Relaxed structures: amorphous SiO2/HfO2 with an oxide layer of 75% Ti and 25% Cs

Each slab has the added oxide between SiO2 below and HfO2 above. Learned potentials melted, quenched and relaxed it. DFT then relaxed only its middle, for up to 12 steps.

A slab (Cs2Hf24O109Si24Ti6), relaxed in r2SCAN:
165
Lattice="10.5 0 0 0 10.5 0 0 0 30" pbc="T T F"
O 8.882 0.385 5.423
O 0.942 1.291 5.517
O 0.524 9.231 5.646
O 6.196 0.616 5.736
O 3.593 0.827 5.65
O 0.556 6.672 5.878
Si 10.387 0.167 6.003
O 7.774 2.646 6.216
O 2.601 3.229 6.159
Si 7.65 1.052 6.269
Si 2.325 1.642 6.259
O 9.667 4.363 6.375
O 2.803 8.039 6.382
Si 1.197 8.036 6.498
Si 4.857 0.524 6.634
O 7.023 5.058 6.639
O 5.389 7.23 6.565
Si 0.125 5.529 6.944
Si 8.195 3.984 6.995
O 4.294 5.002 6.97
Si 5.708 5.776 7.227
Si 4.173 8.086 7.243
O 4.696 9.592 7.335
Si 2.924 4.26 7.374
O 10.269 0.291 7.614
O 1.544 5.079 7.604
O 7.701 0.554 7.821
O 2.305 1.253 7.862
O 4.858 1.587 7.892
O 9.619 6.216 8.038
O 0.794 8.129 8.096
O 8.791 8.791 8.518
Si 8.999 10.402 8.524
O 8.339 3.732 8.592
O 3.883 7.493 8.737
Si 3.509 1.893 8.769
O 3.242 3.494 8.779
O 5.988 5.991 8.815
Si 9.894 7.629 8.774
Si 5.085 7.059 9.722
O 9.37 0.438 9.995
O 5.811 8.435 10.105
O 3.492 1.216 10.222
Si 8.88 3.919 10.159
O 9.958 7.294 10.334
O 10.452 4.101 10.475
Cs 5.628 3.618 10.685
O 8.184 5.3 10.746
O 8.298 2.578 10.937
O 4.548 6.253 11.009
O 7.083 0.031 11.063
Si 8.44 0.943 11.224
O 1.977 5.734 11.153
O 2.158 3.062 11.291
Si 8.825 6.713 11.332
Si 6.585 9.005 11.42
Si 1.197 4.337 11.546
O 7.759 7.888 11.588
Si 2.87 1.679 11.689
Si 3.231 6.368 12.014
O 1.939 0.662 12.499
O 4.258 2.036 12.48
O 3.182 7.886 12.533
O 9.014 0.654 12.696
O 9.493 6.353 12.734
O 5.701 9.008 12.745
O 0.871 4.368 13.116
O 0.214 8.728 13.232
O 3.409 5.393 13.298
O 6.561 1.484 13.766
Si 4.957 1.541 13.86
Si 10.056 7.403 13.855
Ti 4.181 8.842 13.852
Hf 1.141 10.246 14.128
O 4.152 0.199 14.246
Ti 8.238 0.896 14.39
Ti 1.909 5.246 14.471
O 0.665 6.586 14.715
O 8.748 7.812 14.74
O 9.054 2.366 14.772
Cs 6.611 5.453 14.925
O 2.415 8.992 14.933
O 4.493 2.543 15.052
O 9.78 10.276 15.226
O 4.766 8.062 15.319
O 1.572 1.253 15.613
O 1.751 3.89 15.695
O 7.245 10.059 15.798
O 2.99 6.042 15.944
Ti 3.404 1.525 16.177
Ti 8.797 9.036 16.153
Hf 10.415 2.781 16.271
O 9.598 4.689 16.306
Hf 3.131 8.02 16.673
O 4.38 0.219 16.856
O 9.546 7.519 17.137
Si 9.848 5.931 17.292
O 9.145 1.925 17.479
Hf 2.654 4.622 17.459
O 3.748 2.799 17.55
Hf 6.135 9.84 17.569
O 1.808 9.189 17.661
O 0.89 5.828 17.834
O 6.931 7.836 17.777
O 1.127 3.13 17.971
O 4.616 8.507 18.038
O 8.646 9.768 18.009
O 5.425 4.827 18.089
O 6.43 1.267 18.296
O 3.232 6.476 18.336
O 8.844 5.711 18.593
Hf 5.361 6.722 18.747
Hf 5.421 2.939 18.792
Hf 8.525 1.085 19.174
Hf 8.436 8.069 19.281
Hf 1.448 9.748 19.478
O 10.486 0.609 19.686
O 2.655 4.445 19.689
Hf 1.507 6.507 19.7
O 0.052 8.009 19.712
O 2.554 1.109 19.788
Hf 1.104 2.658 19.852
O 9.569 2.783 19.854
O 7.106 3.232 19.91
O 7.131 9.726 19.873
Ti 8.982 4.467 19.953
O 6.966 6.661 19.98
O 2.643 8.173 20.036
O 0.193 4.891 20.366
O 4.697 2.848 20.761
O 4.654 6.399 20.852
O 4.667 9.906 21.08
O 8.066 1.176 21.498
O 8.211 8.121 21.52
Hf 3.613 1.073 21.603
Hf 3.607 4.636 21.58
O 8.105 4.77 21.579
O 2.253 2.898 21.679
O 2.274 6.302 21.675
Hf 3.71 8.206 21.71
O 2.223 9.933 21.698
Hf 6.604 2.905 21.922
Hf 6.604 6.408 21.922
Hf 6.604 9.906 21.925
O 5.714 1.156 22.547
O 5.716 4.656 22.54
O 5.713 8.156 22.549
O 10.189 2.896 22.578
O 10.188 6.402 22.581
O 10.188 9.9 22.59
Hf 9.126 1.154 23.295
Hf 9.128 4.654 23.282
Hf 9.126 8.154 23.29
O 2.766 1.152 23.468
Hf 1.44 2.901 23.515
O 2.768 4.656 23.466
Hf 1.441 6.402 23.517
O 2.77 8.154 23.478
Hf 1.441 9.9 23.52
O 7.912 2.904 23.641
O 7.91 6.398 23.637
O 7.909 9.9 23.648
O 0.401 1.154 24.364
O 0.401 4.649 24.355
O 0.4 8.148 24.362

A slab (Cs2Hf24O109Si24Ti6), relaxed in r2SCAN:
165
Lattice="10.5 0 0 0 10.5 0 0 0 29" pbc="T T F"
O 8.595 2.858 5.052
O 0.786 3.398 5.228
O 10.207 0.818 5.316
O 5.875 2.416 5.373
O 2.65 5.409 5.39
O 3.262 2.797 5.527
O 3.583 8.041 5.6
O 1.741 9.798 5.592
Si 10.053 2.413 5.654
O 4.184 0.282 5.812
Si 2.167 3.931 5.931
Si 7.246 3.088 5.953
O 9.866 8.601 6.01
Si 4.482 1.883 6.057
Si 0.245 10.005 6.126
O 7.181 4.684 6.235
O 5.073 6.066 6.164
Si 3.532 6.531 6.204
O 7.477 7.368 6.202
Si 3.209 9.513 6.188
Si 6.567 6.095 6.739
Si 8.673 8.107 7.034
O 10.048 2.59 7.264
O 7.49 2.323 7.362
O 4.572 2.184 7.646
O 2.063 4.099 7.566
O 2.935 6.519 7.724
O 0.291 10.341 7.716
O 3.147 9.309 7.79
O 8.343 9.506 7.829
Si 8.811 2.454 8.284
O 8.938 7.068 8.303
O 6.499 6.269 8.36
Si 2.335 5.307 8.636
Si 9.527 10.202 8.726
O 5.878 0.036 8.879
Si 4.826 1.309 9.004
O 8.973 1.138 9.183
O 8.81 3.696 9.325
O 1.038 5.917 9.339
Si 7.651 6.86 9.343
Si 3.173 9.544 9.376
O 3.408 0.657 9.498
O 3.416 4.697 9.653
O 7.054 8.25 9.982
O 4.44 8.741 10.022
Si 5.922 9.394 10.069
O 9.854 9.434 10.076
O 1.887 9.073 10.177
O 5.364 2.081 10.339
O 8.03 5.843 10.526
Si 8.818 4.429 10.778
Si 0.802 6.05 10.929
Si 0.545 9.019 11.085
Si 3.463 4.847 11.248
O 10.311 4.847 11.31
O 0.241 7.454 11.426
O 6.07 10.251 11.507
O 4.868 5.41 11.707
O 2.239 5.832 11.665
Si 5.446 1.28 11.776
O 3.127 3.392 11.879
O 8.316 3.494 11.967
O 3.907 0.978 12.354
O 0.664 9.87 12.43
Si 2.902 2.122 12.782
O 6.137 2.168 12.877
O 8.529 9.306 12.915
O 5.479 7.537 13.12
Si 5.306 5.928 13.195
O 6.765 5.221 13.49
Ti 7.676 2.969 13.614
Hf 6.771 8.97 13.719
O 1.81 2.172 13.848
Ti 9.994 9.699 13.931
O 8.626 1.601 14.142
Cs 1.11 5.31 14.302
O 4.278 5.255 14.269
O 5.782 10.374 14.639
O 10.429 8.207 14.775
O 7.467 7.599 14.94
O 8.118 3.916 15.205
Ti 7.443 5.699 15.175
O 0.414 0.399 15.365
O 8.584 9.902 15.533
O 3.497 0.763 15.584
O 5.547 2.405 15.635
Si 5.099 0.816 15.779
Ti 9.326 1.146 15.95
Hf 4.655 4.134 16.007
O 9.1 6.038 15.977
Hf 1.853 1.848 16.076
O 10.391 2.837 16.128
O 2.822 3.585 16.128
O 6.025 5.759 16.257
Hf 9.037 8.055 16.343
Cs 2.372 8.619 16.553
Ti 9.549 4.343 16.919
O 0.64 5.391 17.116
O 5.566 0.217 17.225
O 9.052 1.022 17.699
O 7.454 7.839 17.791
O 1.998 1.172 17.909
O 7.801 4.649 17.919
O 4.84 4.501 18.02
O 10.116 7.985 17.98
O 4.911 7.755 18.209
Hf 6.273 6.089 18.395
Hf 6.208 9.367 18.503
O 10.044 3.874 18.645
Ti 1.031 5.273 18.873
O 1.992 3.793 19.198
O 2.556 6.304 19.326
O 7.901 9.689 19.541
Hf 9.184 0.875 19.727
Hf 3.796 4.273 19.725
Hf 9.099 7.95 19.69
O 2.658 9.589 19.672
Hf 2.353 1.088 19.819
Hf 8.576 4.36 19.845
O 7.69 6.258 19.892
Hf 3.679 7.934 19.861
O 4.017 2.32 19.975
O 8.02 2.465 20.048
O 0.414 1.855 20.215
O 5.092 5.921 20.198
O 10.297 5.965 20.182
O 5.276 9.27 20.242
O 10.297 9.479 20.301
O 3.954 0.67 21.887
O 9.205 0.676 21.881
O 3.95 4.173 21.885
O 9.199 4.175 21.882
O 3.953 7.673 21.888
O 9.202 7.667 21.885
O 1.23 0.668 22.083
O 6.482 0.67 22.074
O 1.228 4.17 22.087
O 6.478 4.17 22.075
O 1.23 7.664 22.086
O 6.479 7.67 22.076
Hf 0.115 2.419 22.369
Hf 5.364 2.419 22.366
Hf 0.114 5.917 22.375
Hf 5.363 5.92 22.365
Hf 0.117 9.417 22.368
Hf 5.363 9.42 22.369
Hf 2.701 0.667 23.472
Hf 7.951 0.67 23.464
Hf 2.702 4.167 23.473
Hf 7.948 4.169 23.466
Hf 2.701 7.666 23.475
Hf 7.949 7.668 23.467
O 3.994 2.419 23.838
O 9.242 2.422 23.837
O 3.997 5.92 23.841
O 9.243 5.919 23.846
O 3.995 9.422 23.844
O 9.243 9.422 23.835
O 1.553 2.418 23.899
O 6.801 2.42 23.892
O 1.554 5.917 23.905
O 6.802 5.92 23.89
O 1.552 9.416 23.898
O 6.802 9.42 23.893

A slab (Cs2Hf24O109Si24Ti6), relaxed in r2SCAN:
165
Lattice="10.5 0 0 0 10.5 0 0 0 29" pbc="T T F"
O 8.186 3.61 5.134
O 2.804 2.815 5.153
O 5.684 2.677 5.301
O 4.209 0.537 5.364
O 9.304 6.249 5.391
O 7.726 0.898 5.518
O 0.268 4.088 5.474
O 0.856 7.983 5.576
Si 4.201 2.12 5.726
Si 7.235 2.443 5.809
Si 9.264 4.665 5.808
O 8.827 8.846 5.817
O 6.186 9.282 5.797
O 3.549 8.567 5.884
Si 1.425 3.113 6.045
Si 9.853 7.605 6.127
Si 4.667 9.713 6.185
Si 7.643 9.903 6.21
O 0.707 1.694 6.439
Si 2.077 8.446 6.559
O 1.689 9.894 7.164
O 4.124 2.274 7.332
O 7.365 2.613 7.431
O 1.978 3.761 7.43
O 8.797 4.752 7.362
Si 0.971 0.713 7.721
O 2.145 7.383 7.792
O 10.065 7.369 7.753
O 4.688 10.034 7.773
O 7.71 10.076 7.821
Si 2.926 2.761 8.299
Si 7.881 3.848 8.349
O 10.11 0.345 8.484
O 1.993 1.491 8.729
Si 0.854 7.152 8.757
Si 8.652 10.475 9.113
O 6.653 4.514 9.199
Si 4.673 9.518 9.346
O 9.042 3.42 9.396
O 3.551 3.6 9.471
O 1.137 5.769 9.526
O 3.305 8.716 9.552
O 0.835 8.376 9.871
O 8.016 1.199 9.998
O 4.574 0.392 10.214
O 5.688 8.494 10.17
O 8.791 9.287 10.229
Si 8.601 2.57 10.69
Si 2.22 8.597 10.722
Si 6.407 4.587 10.827
Si 3.517 3.53 11.054
Si 1.486 5.793 11.117
O 6.417 6.148 11.268
O 7.488 3.526 11.442
O 5.008 4.004 11.453
O 2.301 7.168 11.513
Si 3.718 0.575 11.579
O 3.09 2.075 11.592
O 2.426 4.575 11.605
Si 5.974 7.704 11.616
O 2.518 9.927 11.646
O 9.816 2.292 11.695
O 0.032 5.644 11.779
Si 8.679 9.093 11.845
O 7.243 8.479 12.229
O 9.697 7.998 12.514
O 8.816 10.482 12.665
O 4.77 0.54 12.804
O 4.923 7.731 12.872
Si 10.106 6.522 13.069
Ti 9.672 1.486 13.335
O 9.018 5.641 13.908
O 0.92 6.595 13.986
O 0.48 2.989 14.148
O 0.494 0.457 14.16
Cs 4.028 4.731 14.223
Si 4.61 0.852 14.408
O 8.499 2.459 14.399
O 3.346 1.865 14.569
Ti 4.486 8.163 14.743
Ti 1.533 1.704 14.939
Ti 9.616 4.182 14.91
O 4.184 9.925 15.03
O 5.944 1.445 15.102
Cs 8.28 9.017 15.346
O 3.075 7.248 15.388
Ti 1.362 6.671 15.779
Ti 7.13 2.768 15.898
O 0.527 4.828 16.036
O 5.659 7.821 15.999
O 5.918 4.035 16.185
O 8.542 4.059 16.301
O 0.305 7.945 16.266
O 1.279 1.651 16.678
O 7.23 2.066 17.584
O 1.581 6.302 17.829
O 4.276 6.12 17.941
O 6.836 9.652 17.923
O 6.79 6.196 17.972
O 4.348 9.697 18.042
O 9.549 9.698 18.023
O 4.543 2.598 18.087
Hf 0.178 4.569 18.082
Hf 5.569 4.558 18.121
O 9.538 6.241 18.107
Hf 5.629 7.92 18.146
O 1.573 9.609 18.068
O 9.902 2.654 18.157
Hf 0.374 0.78 18.27
Hf 5.653 0.799 18.364
Hf 0.342 7.976 18.361
O 1.87 4.188 19.167
Hf 2.956 6.159 19.447
O 1.888 1.102 19.54
Hf 8.341 2.594 19.49
O 7.074 4.209 19.461
Hf 8.132 6.139 19.518
Hf 2.982 9.62 19.503
Hf 8.173 9.633 19.529
Hf 3.174 2.668 19.568
O 7.033 7.915 19.724
O 7.051 0.927 19.812
O 1.817 7.849 19.817
O 4.328 7.861 19.881
O 4.371 0.861 20.008
O 9.605 0.87 19.987
O 9.566 4.433 19.954
O 4.327 4.456 19.966
O 9.548 7.951 19.997
O 3.183 2.644 21.633
O 8.434 2.652 21.636
O 8.436 6.149 21.638
O 3.188 6.15 21.632
O 8.437 9.649 21.637
O 3.186 9.656 21.637
O 0.461 2.65 21.833
O 5.712 2.647 21.83
O 0.464 6.148 21.826
O 5.714 6.15 21.834
O 0.463 9.649 21.835
O 5.716 9.65 21.828
Hf 4.597 0.898 22.121
Hf 9.849 0.899 22.121
Hf 4.601 4.399 22.116
Hf 9.848 4.399 22.121
Hf 4.602 7.901 22.118
Hf 9.85 7.898 22.121
Hf 1.935 2.648 23.22
Hf 7.182 2.648 23.221
Hf 1.936 6.147 23.216
Hf 7.186 6.148 23.224
Hf 1.935 9.649 23.222
Hf 7.185 9.649 23.22
O 0.787 0.899 23.648
O 3.228 0.9 23.596
O 6.036 0.898 23.647
O 8.477 0.901 23.592
O 0.789 4.401 23.646
O 3.23 4.398 23.586
O 6.037 4.399 23.645
O 8.479 4.401 23.596
O 0.789 7.896 23.647
O 3.23 7.901 23.588
O 6.038 7.902 23.648
O 8.48 7.899 23.594

A slab (Cs2Hf24O109Si24Ti6), relaxed in r2SCAN:
165
Lattice="10.5 0 0 0 10.5 0 0 0 29" pbc="T T F"
O 7.322 1.73 5.146
O 6.641 9.567 5.226
O 9.236 10.458 5.254
O 7.495 7.1 5.412
O 0.609 8.67 5.371
O 7.77 4.581 5.464
O 1.306 0.767 5.614
Si 7.697 0.242 5.698
O 10.034 6.24 5.677
O 4.83 7.526 5.813
O 2.22 6.694 5.871
Si 0.179 10.134 5.909
Si 6.352 8.117 5.958
O 3.028 2.708 6.085
Si 7.357 3.101 6.052
Si 8.454 5.959 6.054
O 4.219 4.967 6.174
Si 0.727 7.261 6.171
Si 3.73 6.478 6.438
O 5.844 3.1 6.67
Si 1.938 1.7 6.786
Si 4.263 3.494 6.841
O 8.655 2.882 6.981
O 7.672 0.173 7.332
O 6.643 8.289 7.54
O 0.143 10.117 7.539
O 0.671 2.4 7.587
O 8.443 6.073 7.687
O 0.541 7.594 7.772
O 2.887 0.908 7.873
O 3.634 6.554 8.036
Si 9.725 2.888 8.168
Si 7.491 9.409 8.341
O 3.903 3.24 8.433
Si 0.024 8.908 8.62
O 10.012 4.357 8.803
O 8.928 8.862 8.926
Si 3.752 5.003 8.986
Si 9.028 5.588 9.104
Si 2.321 0.224 9.314
O 9.512 1.984 9.54
O 5.206 5.346 9.532
O 1.265 9.437 9.532
O 6.741 10.098 9.624
O 1.592 1.465 10.025
O 7.775 5.099 9.962
O 9.901 6.633 9.978
O 2.561 4.804 10.059
O 3.525 10.259 10.288
Si 6.331 5.128 10.646
Si 0.187 1.843 10.68
Si 6.856 10.398 11.222
O 6.065 3.677 11.272
O 0.592 3.276 11.396
Si 1.789 4.428 11.458
Si 10.27 6.735 11.562
O 10.26 0.621 11.701
O 8.139 9.535 11.676
O 6.991 1.401 11.848
O 6.2 6.278 11.753
O -0.001 8.339 11.806
Si 3.95 10.467 11.838
O 1.112 5.851 11.885
O 5.475 9.867 11.887
O 3.782 1.554 12.148
Si 9.652 9.672 12.226
O 9.077 6.133 12.432
Si 6.648 2.851 12.526
O 2.885 3.947 12.576
O 3.329 9.732 13.131
Si 3.674 2.69 13.296
O 7.894 3.483 13.295
Ti 5.92 6.659 13.506
O 5.306 3.014 13.605
O 4.32 7.266 13.771
O 9.54 9.662 13.832
Ti 8.696 5.233 14.015
O 6.605 8.26 14.014
Ti 4.725 9.14 14.279
Cs 10.431 1.89 14.422
O 6.016 0.09 14.624
O 2.963 2.334 14.699
O 10.072 4.616 14.698
O 6.7 5.404 14.652
Ti 8.283 8.645 14.817
Cs 1.613 6.859 14.983
O 8.883 7.031 14.967
Hf 5.67 4.037 15.758
O 4.035 9.05 15.854
O 4.083 5.008 15.993
Ti 6.499 0.774 16.189
O 5.144 2.124 16.323
O 8.041 1.737 16.373
O 8.2 9.461 16.407
Hf 3.031 2.127 16.786
O 1.081 2.637 17.443
O 2.836 0.332 17.605
O 6.097 4.412 17.628
O 5.745 10.375 17.636
O 9.132 4.109 17.708
O 2.84 7.24 17.735
O 10.312 0.185 17.852
Hf 9.503 2.112 17.882
O 0.044 7.219 17.86
O 5.32 7.304 17.869
O 8.09 7.146 17.977
Hf 4.01 8.978 17.956
O 3.39 3.572 18.085
Hf 4.064 5.574 18.069
Hf 9.286 8.873 18.116
Ti 9.222 5.704 18.5
O 7.814 1.948 19.077
Hf 1.407 0.265 19.316
Hf 1.456 7.235 19.325
Hf 6.496 0.351 19.45
Hf 1.697 3.493 19.399
Hf 6.677 3.705 19.41
Hf 6.621 7.285 19.357
O 2.53 9.053 19.423
O 7.785 9.227 19.389
O 2.518 5.456 19.461
O 7.815 5.435 19.716
O 5.418 2.077 19.836
O 10.46 2.127 19.751
O 0.02 5.531 19.808
O 5.262 5.496 19.802
O 0.025 8.979 19.819
O 5.228 9.068 19.79
O 2.525 1.825 19.851
O 1.156 0.264 21.485
O 6.405 0.264 21.474
O 1.155 3.762 21.481
O 6.403 3.767 21.474
O 1.156 7.268 21.48
O 6.404 7.263 21.473
O 3.877 0.268 21.667
O 9.13 0.265 21.674
O 3.874 3.765 21.666
O 9.129 3.766 21.674
O 3.878 7.266 21.674
O 9.127 7.268 21.669
Hf 4.994 2.017 21.954
Hf 10.245 2.016 21.966
Hf 4.991 5.514 21.956
Hf 10.242 5.518 21.96
Hf 4.994 9.017 21.954
Hf 10.246 9.015 21.965
Hf 2.412 0.265 23.066
Hf 7.658 0.264 23.06
Hf 2.408 3.764 23.064
Hf 7.655 3.765 23.061
Hf 2.408 7.265 23.065
Hf 7.655 7.265 23.059
O 1.113 2.016 23.442
O 6.362 2.018 23.427
O 1.11 5.519 23.432
O 6.357 5.516 23.431
O 1.116 9.014 23.44
O 6.362 9.016 23.428
O 3.557 2.015 23.483
O 8.802 2.015 23.487
O 3.552 5.511 23.485
O 8.8 5.518 23.484
O 3.558 9.018 23.483
O 8.804 9.013 23.487

A slab (Cs2Hf24O109Si24Ti6), relaxed in r2SCAN:
165
Lattice="10.5 0 0 0 10.5 0 0 0 29" pbc="T T F"
O 2.17 0.05 5.136
O 9.89 1.242 5.096
O 4.675 0.869 5.161
O 7.197 1.579 5.338
O 4.207 8.718 5.498
O 5.341 3.475 5.617
Si 0.76 0.581 5.789
Si 3.661 10.243 5.766
Si 5.706 1.906 5.881
O 4.379 6.017 5.875
O 2.787 3.875 5.978
Si 8.631 1.666 6.089
Si 4.265 4.461 6.33
Si 4.683 7.5 6.488
O 0.191 9.733 6.495
O 0.354 4.46 6.646
O 1.183 1.843 6.714
O 8.65 3.185 6.678
O 6.298 7.531 6.75
Si 1.56 3.396 6.925
O 8.454 5.859 7.053
O 8.646 0.603 7.331
Si 9.352 4.511 7.282
O 3.704 10.429 7.391
O 5.608 1.663 7.498
Si 7.62 7.162 7.637
O 8.622 8.437 7.634
Si 9.533 9.768 7.638
O 3.813 7.754 7.844
O 4.452 4.374 7.955
Si 4.726 0.668 8.421
O 2.054 3.38 8.471
O 9.582 4.357 8.878
Si 3.241 4.307 9.066
O 10.176 9.905 9.108
O 2.632 5.816 9.202
O 7.314 6.843 9.162
O 5.99 0.088 9.285
Si 3.578 7.138 9.349
O 3.821 1.459 9.508
O 7.89 2.216 9.537
O 10.48 1.939 9.81
Si 9.27 3.025 9.866
O 4.92 6.597 10.061
Si 0.323 0.407 10.24
Cs 10.383 6.944 10.153
O 1.898 0.048 10.313
Si 6.829 1.199 10.254
O 2.741 8.127 10.301
O 3.701 3.798 10.517
Si 6.476 6.642 10.54
Si 4.125 2.262 10.917
O 5.737 2.143 11.019
O 7.033 5.273 11.185
Si 2.746 9.499 11.245
O 7.45 0.201 11.322
O 9.201 3.712 11.302
O 6.686 7.855 11.536
O 4.293 9.782 11.535
O 10.226 0.053 11.684
Ti 6.136 9.557 12.011
Si 8.179 4.63 12.173
O 3.324 1.873 12.278
O 1.834 9.272 12.574
O 9.164 5.783 12.736
O 10.012 8.169 12.76
Si 0.242 9.621 12.924
O 7.497 3.716 13.268
Cs 3.005 5.815 13.722
O 6.36 9.752 13.651
O 4.725 3.326 13.807
Si 9.432 7.026 13.77
Si 3.717 2.048 13.918
O 10.394 10.268 14.317
O 4.399 0.722 14.486
O 8.057 7.465 14.454
Ti 6.294 3.846 14.652
O 0.035 6.646 14.884
O 2.501 2.432 14.959
O 5.792 5.472 15.053
O 5.123 8.134 15.241
Hf 5.612 10.06 15.57
O 9.26 2.096 15.801
O 8.06 4.66 15.824
O 7.576 10.067 15.949
O 6.077 2.546 15.995
Hf 7.298 6.555 16.01
Hf 9.426 0.105 16.075
O 2.346 7.309 16.205
Ti 9.358 3.627 16.594
Ti 0.518 7.393 16.597
Ti 4.07 7.758 16.709
Ti 2.181 2.389 16.842
O 0.131 9.078 16.8
O 0.698 3.825 17.097
O 4.165 9.484 17.131
O 1.107 0.979 17.208
Si 5.025 2.79 17.177
O 3.768 3.864 17.192
O 8.945 6.868 17.245
O 4.024 1.48 17.322
O 5.955 7.117 17.384
O 9.148 0.255 18.179
O 6.095 0.154 18.384
O 8.961 3.509 18.392
O 0.704 7.016 18.448
O 5.837 3.412 18.456
O 3.782 7.078 18.523
O 2.183 2.631 18.848
Hf 4.199 0.048 19.043
Hf 0.547 0.07 19.036
Hf 0.53 3.748 19.222
Hf 9.115 7.094 19.268
O 2.266 9.468 19.256
Hf 3.774 3.77 19.43
Hf 5.844 7.122 19.362
O 7.452 5.795 19.463
O 7.501 8.402 19.471
Hf 7.681 10.491 19.488
Hf 7.443 3.689 19.712
O 2.153 5.099 19.669
Hf 2.258 7.222 19.662
O 10.112 8.923 19.938
O 0.02 1.845 19.957
O 4.448 1.867 19.999
O 4.942 5.354 20.046
O 10.015 5.353 20.018
O 4.911 8.879 20.017
O 7.372 1.83 20.155
O 3.478 0.132 21.587
O 8.729 0.13 21.58
O 3.487 3.626 21.586
O 8.739 3.619 21.582
O 3.48 7.135 21.59
O 8.732 7.129 21.583
O 0.756 0.13 21.781
O 6.006 0.128 21.782
O 0.766 3.627 21.774
O 6.015 3.627 21.774
O 0.758 7.129 21.781
O 6.007 7.13 21.784
Hf 4.894 1.879 22.069
Hf 10.144 1.879 22.066
Hf 4.898 5.376 22.07
Hf 10.149 5.375 22.065
Hf 4.892 8.881 22.075
Hf 10.143 8.88 22.067
Hf 2.227 0.13 23.171
Hf 7.479 0.128 23.167
Hf 2.231 3.627 23.168
Hf 7.483 3.624 23.165
Hf 2.229 7.129 23.172
Hf 7.482 7.127 23.167
O 3.522 1.88 23.543
O 8.772 1.874 23.54
O 3.526 5.378 23.539
O 8.777 5.373 23.533
O 3.521 8.884 23.547
O 8.773 8.879 23.538
O 1.08 1.882 23.596
O 6.332 1.88 23.595
O 1.086 5.376 23.594
O 6.338 5.375 23.595
O 1.08 8.88 23.594
O 6.333 8.878 23.597
